Relaxed surfaces of SrAlSi (P-6m2)

Miller indices refer to the conventional cell with roughly a = 4.2 Å, c = 4.7 Å. A slab's termination, or an adsorbate's site, needn't be the most stable one. Unless it was free, the lattice is the bulk crystal's, which may come from another functional.

A (10-11) slab (5 Al, 5 Si and 5 Sr atoms), relaxed in PBEsol with the first 3 atoms held:
15
Lattice="4.2429 0 0 2.1215 5.9153 0 0 0 27.8781" pbc="T T F"
Al 4.243 2.406 13.459
Sr 2.121 4.983 13.939
Si 2.121 1.645 14.419
Al 2.121 1.356 7.773
Sr 4.243 3.787 8.078
Si 4.243 0.367 8.682
Al 2.121 4.656 10.539
Sr 2.121 1.332 11.067
Si 4.243 3.931 11.552
Al 2.121 0.114 16.334
Sr 4.243 2.714 16.792
Si 2.121 5.318 17.333
Al 2.121 3.688 19.203
Sr 2.121 0.427 19.817
Si 4.243 2.833 20.052

A (0001) slab (3 Al, 3 Si and 3 Sr atoms), relaxed in PBEsol with the first 3 atoms held:
9
Lattice="4.2429 0 0 -2.1215 3.6745 0 0 0 26.989" pbc="T T F"
Si 2.121 1.225 12.336
Al 0 2.45 12.336
Sr 0 0 14.653
Al 0 2.45 7.432
Si 2.121 1.225 7.737
Sr 0 0 9.891
Si 2.121 1.225 16.853
Al 0 2.45 17.131
Sr 0 0 19.317

A (11-22) slab (20 Al, 20 Si and 20 Sr atoms), relaxed in PBEsol:
60
Lattice="6.2842 0 0 0 14.6979 0 0 0 31.0492" pbc="T T F"
Sr 0.106 14.673 7.72
Al 3.383 1.239 7.892
Si 3.333 13.504 7.895
Sr 4.859 11.002 9.125
Sr 4.957 3.747 9.156
Si 1.709 2.465 9.29
Al 1.944 4.931 9.32
Si 1.857 9.799 9.336
Al 1.791 12.223 9.304
Sr 3.456 7.403 10.706
Al 0.253 1.232 10.826
Si 0.321 6.102 10.817
Al 0.379 8.585 10.812
Si 0.258 13.461 10.826
Sr 3.401 0.016 10.9
Si 5.135 2.463 12.424
Sr 1.969 3.661 12.395
Al 5.102 4.92 12.351
Si 5.139 9.761 12.376
Sr 1.982 11.024 12.413
Al 5.132 12.217 12.386
Sr 0.549 7.328 13.934
Al 3.687 8.558 13.941
Sr 0.553 14.683 13.939
Al 3.696 1.224 13.97
Si 3.696 6.118 13.96
Si 3.712 13.459 13.969
Si 2.265 2.452 15.525
Sr 5.407 3.684 15.525
Al 2.265 4.901 15.525
Si 2.265 9.781 15.525
Sr 5.407 10.996 15.525
Al 2.265 12.235 15.525
Al 0.833 1.224 17.079
Si 0.833 6.118 17.089
Sr 3.98 7.328 17.115
Al 0.842 8.558 17.108
Si 0.817 13.459 17.08
Sr 3.976 14.683 17.11
Si 5.679 2.463 18.625
Sr 2.548 11.024 18.636
Sr 2.56 3.661 18.654
Al 5.712 4.92 18.698
Si 5.674 9.761 18.674
Al 5.681 12.217 18.663
Sr 1.129 0.016 20.149
Al 4.276 1.232 20.223
Si 4.208 6.102 20.233
Al 4.15 8.585 20.237
Si 4.271 13.461 20.223
Sr 1.073 7.403 20.343
Al 2.585 4.931 21.729
Si 2.673 9.799 21.713
Al 2.738 12.223 21.745
Si 2.82 2.465 21.759
Sr 5.856 3.747 21.894
Sr 5.954 11.002 21.924
Al 1.146 1.239 23.157
Si 1.196 13.504 23.154
Sr 4.423 14.673 23.329

A (10-12) slab (8 Al, 8 Si and 8 Sr atoms), relaxed in PBEsol with the first 10 atoms held:
24
Lattice="4.2429 0 0 0 8.6888 0 0 0 30.4296" pbc="T T F"
Al 0 5.782 12.274
Si 2.121 4.746 12.928
Sr 2.121 8.054 13.581
Al 2.121 2.674 14.235
Si 0 1.638 14.888
Sr 0 4.946 15.542
Al 0 8.255 16.195
Si 2.121 7.219 16.848
Sr 2.121 1.838 17.502
Al 2.121 5.147 18.155
Sr 0 0.136 7.848
Al 0 3.547 8.423
Si 2.121 2.308 8.972
Sr 2.121 5.602 9.677
Al 2.121 0.169 10.25
Si 0 7.874 11.021
Sr 0 2.454 11.595
Si 0 4.146 18.849
Sr 0 7.509 19.457
Al 0 2.079 20.153
Si 2.121 1.071 20.766
Sr 2.121 4.358 21.625
Al 2.121 7.67 22.109
Si 0 6.453 22.425
